Relaxed point defects in Nb2MoO8 (P1)

Each is one defect in a periodic cell, named by the atoms that it adds and removes. Nearby atoms may have rearranged, and its site needn't be the most stable one. Unless it was free, the lattice is the bulk crystal's, which may come from another functional.

One interstitial H atom (HMo8Nb16O64, charge -1), loosely relaxed in r2SCAN:
89
Lattice="-7.7345 -7.9602 0 -5.7822 0.0725 10.0908 -11.5512 3.9879 -0.0011" pbc="T T T"
O -11.61 -5.815 0.004
O -7.774 -5.807 0.01
Nb -15.449 -3.994 0.001
O -7.753 -1.826 0.007
O -7.748 2.162 0.003
O -15.447 -1.831 0.059
O -13.521 -3.771 0.486
O -9.664 -3.755 0.511
O -17.382 -3.742 0.493
O -13.531 0.244 0.473
O -9.684 0.212 0.451
O -5.815 0.226 0.495
O -1.969 0.176 0.47
O -5.924 -3.719 0.664
O -19.326 -3.695 2.141
O -11.61 -3.695 2.128
O -3.896 0.25 2.142
O -15.483 0.301 2.094
O -11.614 0.269 2.136
O -7.748 0.289 2.134
O -15.451 -3.714 2.181
O -7.78 -3.718 2.268
O -9.735 -5.65 2.61
O -13.556 -5.633 2.643
Nb -13.575 0.519 2.589
Nb -9.688 0.516 2.618
Nb -5.823 0.52 2.645
O -13.541 2.326 2.636
O -9.696 2.323 2.608
Nb -9.7 -7.451 2.651
Nb -17.389 -3.457 2.656
Nb -13.512 -3.46 2.676
Nb -9.692 -3.458 2.715
Nb -5.837 -3.447 2.711
O -17.402 -1.658 2.665
O -13.559 -1.656 2.653
O -9.698 -1.648 2.656
O -5.871 -1.638 2.737
O -17.369 -3.691 4.547
O -21.149 -3.647 4.549
O -13.518 0.319 4.533
O -9.564 0.331 4.522
O -13.291 -3.671 4.562
O -9.764 -3.706 4.574
O -17.032 0.249 4.56
O -5.736 0.349 4.557
O -7.477 -3.462 6.032
O -15.259 -3.507 6.257
O -11.406 0.479 6.297
Mo -9.255 0.638 6.349
Mo -13.129 0.66 6.327
O -11.419 -7.468 6.366
Mo -13.139 -7.287 6.371
O -17.089 -5.611 6.355
O -13.321 -5.583 6.392
O -9.344 -5.596 6.375
O -19.123 -3.616 6.409
Mo -20.824 -3.318 6.382
Mo -16.972 -3.333 6.358
Mo -13.08 -3.324 6.414
Mo -9.179 -3.305 6.373
O -17.174 -1.634 6.39
O -13.204 -1.614 6.366
O -9.434 -1.602 6.35
O -5.465 -1.611 6.354
O -7.543 0.382 6.379
Mo -16.942 0.663 6.386
O -13.318 2.366 6.356
O -15.235 0.367 6.518
O -11.375 -3.577 6.596
O -9.095 -3.644 8.13
O -21.179 -3.662 8.198
O -17.233 -3.715 8.179
O -13.592 -3.657 8.18
O -17.458 0.321 8.152
O -13.35 0.304 8.187
O -9.625 0.313 8.173
O -5.727 0.298 8.187
H -11.098 -4.257 8.752
Nb -9.858 -3.963 9.977
O -17.403 -1.762 10.048
O -9.762 -1.78 10.023
Nb -17.363 -3.938 10.079
Nb -13.537 -3.929 10.077
Nb -17.451 0.046 10.055
Nb -9.686 0.026 10.056
Nb -5.809 0.044 10.077
Nb -13.541 0.052 10.057
O -17.337 2.233 10.079

One interstitial H atom (HMo16Nb32O128, charge +1), loosely relaxed in r2SCAN:
177
Lattice="-5.8075 -7.8917 10.0914 -5.7569 8.0366 10.0903 -15.4184 0.0078 -0.0011" pbc="T T T"
O -13.516 0.167 0.487
O -5.809 0.217 0.492
O -9.675 0.29 0.48
O -1.952 0.286 0.504
O -11.591 0.215 2.166
O -15.443 0.312 2.169
O -7.742 0.321 2.154
O -3.882 0.277 2.164
O -9.634 -1.648 2.609
O -5.851 -1.644 2.638
O -1.954 -1.642 2.58
O -13.547 -1.647 2.665
Nb -13.526 0.484 2.688
Nb -9.675 0.535 2.666
Nb -5.815 0.54 2.663
Nb -1.961 0.542 2.655
O -17.296 0.251 4.554
O -9.599 0.315 4.557
O -5.746 0.325 4.556
O -13.487 0.417 4.563
O -15.271 -3.54 6.35
Mo -16.984 -3.326 6.326
O -13.281 -1.601 6.311
Mo -16.984 0.67 6.344
O -17.11 2.371 6.304
O -3.697 -3.564 6.41
O -11.413 -3.534 6.38
O -7.554 -3.544 6.361
Mo -13.126 -3.305 6.373
Mo -9.268 -3.312 6.38
Mo -5.414 -3.317 6.386
O -9.42 -1.608 6.383
O -5.553 -1.612 6.375
O -15.273 0.416 6.394
O -11.421 0.445 6.369
O -7.554 0.439 6.379
O -3.696 0.437 6.374
Mo -13.132 0.675 6.42
Mo -9.268 0.668 6.378
Mo -5.413 0.669 6.378
O -9.418 2.373 6.371
O -5.558 2.373 6.379
O -15.258 4.444 6.388
O -11.396 4.419 6.357
O -7.54 4.417 6.386
O -3.684 4.42 6.367
Mo -13.109 4.648 6.368
Mo -16.97 4.678 6.387
Mo -9.253 4.653 6.38
Mo -5.4 4.653 6.366
O -17.155 -1.63 6.475
O -13.289 2.378 6.464
O -17.256 -3.828 8.198
O -9.58 -3.677 8.195
O -5.761 -3.666 8.197
O -13.457 -3.613 8.191
O -13.436 0.253 8.205
O -9.603 0.314 8.193
O -5.739 0.304 8.193
O -17.32 0.37 8.202
O -17.299 4.214 8.191
O -9.594 4.285 8.19
O -5.714 4.296 8.186
O -13.417 4.354 8.195
Nb -17.352 -3.663 10.031
O -13.525 2.241 10.049
O -17.331 6.232 10.013
O -21.184 -5.716 10.112
O -13.533 -5.72 10.057
O -9.721 -5.723 10.116
Nb -13.503 -3.92 10.077
Nb -9.656 -3.924 10.085
Nb -5.792 -3.922 10.088
O -17.393 -1.714 10.065
O -13.583 -1.741 10.147
O -9.643 -1.74 10.103
O -5.866 -1.737 10.122
Nb -13.515 0.054 10.113
Nb -9.656 0.059 10.083
Nb -5.814 0.06 10.083
Nb -17.372 0.191 10.067
O -9.697 2.24 10.108
O -21.182 2.251 10.098
Nb -13.499 4.043 10.077
Nb -9.661 4.038 10.076
Nb -5.775 4.043 10.068
Nb -17.354 4.08 10.08
O -13.556 6.226 10.145
O -9.621 6.224 10.1
O -5.852 6.221 10.114
Nb -13.497 8.023 10.09
Nb -9.635 8.024 10.087
Nb -5.78 8.022 10.084
O -17.418 2.247 10.166
O -17.614 -5.647 10.377
O -15.462 -3.702 10.558
O -7.731 -3.716 10.594
O -19.301 -3.582 10.572
O -11.592 -3.647 10.57
O -19.291 0.28 10.582
O -15.46 0.332 10.574
O -11.588 0.29 10.587
O -7.734 0.357 10.584
O -19.273 4.34 10.57
O -15.435 4.276 10.574
O -11.581 4.311 10.575
O -7.718 4.25 10.578
H -18.208 -5.646 11.166
O -13.523 -3.658 12.233
O -9.668 -3.603 12.25
O -21.224 0.388 12.248
O -13.517 0.395 12.248
O -21.201 4.334 12.239
O -13.499 4.308 12.247
O -17.355 4.388 12.239
O -9.649 4.355 12.236
O -21.224 -3.655 12.262
O -17.373 -3.543 12.268
O -17.374 0.333 12.259
O -9.655 0.352 12.253
O -19.208 -5.587 12.551
O -15.522 -5.553 12.724
O -11.6 -5.551 12.714
Nb -11.599 -3.37 12.748
Nb -7.733 -3.364 12.746
O -15.412 -1.572 12.693
O -11.634 -1.568 12.728
O -7.721 -1.567 12.672
O -19.271 2.414 12.675
O -15.486 2.406 12.723
O -11.575 2.413 12.717
Nb -7.716 4.599 12.692
O -7.783 -5.55 12.801
Nb -19.303 -3.375 12.77
Nb -15.447 -3.376 12.757
O -19.342 -1.574 12.778
Nb -19.297 0.605 12.76
Nb -15.452 0.601 12.767
Nb -11.581 0.612 12.76
Nb -7.733 0.611 12.762
O -7.747 2.416 12.803
Nb -19.278 4.573 12.76
Nb -15.419 4.588 12.756
Nb -11.576 4.591 12.757
O -19.259 -3.683 14.648
O -15.371 -3.58 14.644
O -11.543 -3.592 14.642
O -19.204 4.331 14.642
O -15.362 4.382 14.645
O -11.476 4.372 14.648
O -23.067 4.472 14.626
O -23.087 -3.494 14.654
O -23.089 0.329 14.651
O -19.242 0.446 14.652
O -15.384 0.382 14.653
O -11.504 0.401 14.65
O -19.068 -1.54 16.397
O -22.906 2.467 16.353
O -15.207 -1.535 16.478
O -11.355 -1.534 16.46
O -21.056 0.519 16.471
O -17.193 0.508 16.473
O -13.334 0.514 16.459
O -9.476 0.505 16.491
Mo -18.903 0.746 16.484
Mo -15.048 0.744 16.475
Mo -11.193 0.741 16.477
Mo -22.766 0.763 16.453
O -15.199 2.449 16.463
O -11.338 2.445 16.477
O -19.048 2.451 16.521
O -22.928 -1.51 16.582
O -19.234 0.331 18.283
O -15.366 0.392 18.289
O -11.537 0.378 18.288
O -23.068 0.557 18.315
Nb -23.147 0.143 20.162

One interstitial H atom (HMo4Nb8O32, net moment 1 μB), relaxed in r2SCAN with the lattice free:
45
Lattice="-0.026 -7.9642 0.0025 -7.5861 3.985 0.0205 -1.8707 -0.0669 -10.2337" pbc="T T T"
Nb -9.446 -4.032 -10.2
O -1.875 -1.825 -10.157
O -5.731 -1.813 -10.055
O -7.54 -3.851 -9.705
O -3.753 -3.769 -9.721
O -3.731 0.209 -9.7
O -7.528 0.257 -9.718
H -6.82 -1.797 -8.653
O -1.83 -7.739 -8.037
O -5.652 -3.829 -8.024
O -1.832 -3.798 -8.023
O -5.642 0.267 -8.008
O -7.366 -1.775 -7.833
O -3.718 -5.707 -7.579
O -3.746 -1.744 -7.558
Nb -7.549 -3.821 -7.46
Nb -3.759 -3.526 -7.523
Nb -7.534 0.334 -7.474
Nb -3.735 0.481 -7.519
O -7.533 2.223 -7.443
O -7.592 -3.549 -5.667
O -7.516 0.087 -5.667
O -3.691 0.284 -5.665
O -3.791 -3.752 -5.639
O -7.47 2.274 -3.887
O -5.69 -3.641 -3.77
O -1.83 -3.621 -3.765
Mo -3.586 -3.401 -3.781
O -3.716 -1.7 -3.814
O -5.558 0.34 -3.75
O -1.8 0.305 -3.771
Mo -3.62 0.583 -3.773
O -3.702 -5.673 -3.716
Mo -7.445 -3.377 -3.68
Mo -7.373 0.578 -3.736
O -7.531 -1.668 -3.638
O -7.566 -3.786 -1.858
O -3.799 -3.67 -1.891
O -3.676 0.175 -1.859
O -7.5 0.336 -1.85
O -3.762 -5.739 -0.011
Nb -3.773 -3.953 -0.03
O -7.542 -1.755 0.001
Nb -7.552 0.031 0.004
Nb -3.753 0.06 -0.024

One interstitial Cu atom (CuMo5Nb10O40, net moment 1 μB), relaxed in r2SCAN with the lattice free:
56
Lattice="-7.6791 -4.0223 -0.0383 -3.7746 7.9899 -0.0433 -9.5245 15.9283 -10.2484" pbc="T T T"
O -17.205 14.103 -10.262
O -13.346 14.138 -10.253
O -13.325 18.14 -10.273
O -13.303 22.146 -10.276
O -15.278 12.161 -9.795
O -15.246 16.143 -9.778
O -11.43 16.142 -9.771
O -19.075 16.19 -9.825
O -15.234 20.203 -9.774
O -13.39 12.178 -8.114
O -17.17 16.203 -8.137
O -13.334 16.233 -8.122
O -9.529 16.204 -8.115
O -9.577 12.312 -8.049
O -11.475 18.308 -7.743
O -15.307 10.266 -7.614
O -11.511 10.273 -7.647
Nb -11.469 12.38 -7.552
Nb -15.293 12.452 -7.621
Nb -7.614 12.514 -7.553
O -15.269 14.233 -7.637
Nb -15.264 16.467 -7.633
Nb -11.421 16.556 -7.647
O -11.725 14.185 -7.214
O -11.385 8.259 -5.758
O -7.449 8.469 -5.72
O -11.325 12.043 -5.679
O -15.29 12.221 -5.731
O -7.451 12.218 -5.706
Cu -8.836 6.781 -5.539
O -9.383 8.057 -4.072
O -7.484 6.201 -4.008
O -9.462 4.328 -3.871
O -11.358 6.243 -3.864
O -11.291 2.269 -3.843
Mo -11.192 4.534 -3.845
Mo -7.281 4.479 -3.813
O -13.137 8.337 -3.806
Mo -11.208 8.516 -3.828
Mo -7.381 8.611 -3.77
O -11.13 10.226 -3.757
O -9.313 12.337 -3.82
Mo -7.267 12.578 -3.818
O -5.662 8.306 -3.744
O -7.49 10.32 -3.716
O -11.442 4.206 -2
O -7.615 4.272 -1.969
O -7.694 8.198 -1.97
O -7.435 0.164 -1.906
O -3.681 4.27 -1.885
Nb -7.634 -0.048 -0.059
O -7.602 2.206 -0.087
Nb -11.437 3.965 -0.115
Nb -7.609 3.977 -0.074
Nb -3.832 -0.018 -0.031
Nb -3.777 3.995 -0.043
